Relaxed point defects in SiN3Al3C (P3m1)

Each is one defect in a periodic cell, named by the atoms that it adds and removes. Nearby atoms may have rearranged, and its site needn't be the most stable one. Unless it was free, the lattice is the bulk crystal's, which may come from another functional.

Be in place of one Al atom (Al35BeC12N36Si12, charge +1), loosely relaxed in r2SCAN:
96
Lattice="0 0 10.0105 9.2929 5.3653 0 0 10.7306 0" pbc="T T T"
Si 1.538 8.073 0.009
Si 7.754 13.438 0.009
N 1.506 2.714 1.781
N 4.638 2.705 1.806
N 0 5.413 1.795
N 3.085 5.398 1.804
N 6.203 5.389 1.806
N 4.655 8.07 1.806
N 7.787 8.08 1.781
N 1.527 8.158 1.838
N 3.091 10.755 1.807
N 6.209 10.762 1.804
N 7.766 13.523 1.837
Be 0.001 2.021 2.185
Al 3.066 1.817 2.38
Al 1.533 4.486 2.386
Al 4.637 4.494 2.409
Al 0 7.197 2.427
Al 3.091 7.191 2.413
Al 6.227 7.182 2.38
Al 4.656 9.859 2.409
Al 7.76 9.851 2.386
Al 6.201 12.556 2.413
N 0 0.442 2.621
Al 7.726 4.581 2.555
Al 1.567 9.946 2.555
N 0 1.522 4.076
N 1.531 4.415 4.269
N 4.631 4.439 4.289
N 0 7.124 4.307
N 3.098 7.11 4.293
N 6.173 7.104 4.263
N 4.661 9.804 4.289
N 7.761 9.78 4.269
N 3.12 12.469 4.263
N 6.194 12.476 4.293
N 1.603 9.761 4.407
N 7.689 15.126 4.407
Al 1.581 2.61 4.811
Al 7.713 7.975 4.812
Al 0 5.326 4.908
Al 3.086 5.323 4.909
Al 6.156 5.333 4.941
Al 1.566 7.977 4.948
Al 4.64 8.018 4.91
Al 0 10.577 4.943
Al 3.137 10.698 4.941
Al 6.207 10.688 4.909
Al 7.726 13.342 4.948
Al 4.653 13.384 4.911
N 1.533 2.648 6.713
N 7.76 8.013 6.713
N 3.091 5.345 6.792
N 0 5.35 6.786
N 6.177 5.355 6.815
N 1.55 8.014 6.826
N 4.646 8.033 6.796
N 0 10.704 6.825
N 3.116 10.721 6.815
N 6.201 10.711 6.792
N 4.648 13.399 6.796
N 7.743 13.379 6.826
Al 0 1.797 7.359
Al 1.542 4.452 7.398
Al 4.632 4.457 7.436
Al 0 7.129 7.45
Al 3.103 7.131 7.443
Al 6.195 7.146 7.413
Al 1.583 9.804 7.383
Al 4.661 9.822 7.436
Al 7.751 9.818 7.398
Al 3.098 12.511 7.413
Al 6.19 12.496 7.443
Al 7.709 15.169 7.383
C -0.001 1.829 9.412
C 3.096 1.813 9.445
C 1.546 4.488 9.43
C 6.195 7.177 9.445
C 7.744 9.853 9.43
C 4.647 4.495 9.46
C 7.741 4.496 9.463
C 3.088 7.181 9.474
C 1.549 9.862 9.464
C 4.643 9.86 9.459
C 6.202 12.546 9.474
C 9.292 12.547 9.474
Si -0.001 0.04 9.563
Si 1.559 2.712 9.991
Si 4.648 2.708 9.996
Si -0.001 5.387 9.98
Si 3.092 5.386 9.99
Si 6.187 5.398 9.998
Si 4.645 8.073 9.996
Si 7.734 8.078 9.991
Si 3.105 10.764 9.998
Si 6.2 10.751 9.99
